Relaxed structures from a DFT study of 4H-SiC (P63mc) with Ga on 6.25% of the C sites (3.0×10²¹ cm⁻³); periodic array of neutral dopants, site beside 4 Si (hexagonal), at the undoped r2SCAN lattice

They can include metastable forms, forms that only their symmetry keeps from distorting, and reference structures, such as a clean host or a free molecule. Many lattices were held, and may come from another functional.

A doped cell (GaSi16C15), relaxed in r2SCAN on the undoped crystal's lattice:
{"group": "P3m1", "cell": {"a": 6.156, "c": 10.077}, "sites": [["C", "1a", 0, 0, 0.6867], ["C", "1b", "1/3", "2/3", 0.9386], ["C", "1c", "2/3", "1/3", 0.4409], ["C", "3d", 0.001, 0.5005, 0.6875], ["C", "3d", 0.1699, 0.3398, 0.4454], ["C", "3d", 0.3422, 0.1711, 0.9301], ["C", "3d", 0.5013, 0.0026, 0.1877], ["Ga", "1a", 0, 0, 0.1773], ["Si", "1a", 0, 0, 0.4987], ["Si", "1a", 0, 0, 0.9678], ["Si", "1b", "1/3", "2/3", 0.7506], ["Si", "1c", "2/3", "1/3", 0.2531], ["Si", "3d", 0.0003, 0.5002, 0.5048], ["Si", "3d", 0.1834, 0.3669, 0.2621], ["Si", "3d", 0.338, 0.169, 0.7466], ["Si", "3d", 0.5003, 0.0006, 0.9986]]}

A doped cell (GaSi16C15), relaxed in r2SCAN on the undoped crystal's lattice:
{"group": "P3m1", "cell": {"a": 6.156, "c": 10.077}, "sites": [["C", "1a", 0, 0, 0.1892], ["C", "1a", 0, 0, 0.6865], ["C", "1b", "1/3", "2/3", 0.9386], ["C", "3d", 0.0067, 0.5033, 0.6963], ["C", "3d", 0.0083, 0.5041, 0.1791], ["C", "3d", 0.1664, 0.3328, 0.4373], ["C", "3d", 0.3321, 0.1661, 0.9381], ["Ga", "1c", "2/3", "1/3", 0.4307], ["Si", "1a", 0, 0, 0.0011], ["Si", "1a", 0, 0, 0.4996], ["Si", "1b", "1/3", "2/3", 0.7596], ["Si", "1c", "2/3", "1/3", 0.2194], ["Si", "3d", 0.0042, 0.5021, 0.9965], ["Si", "3d", 0.0356, 0.5178, 0.5134], ["Si", "3d", 0.168, 0.336, 0.2481], ["Si", "3d", 0.3317, 0.1658, 0.7517]]}
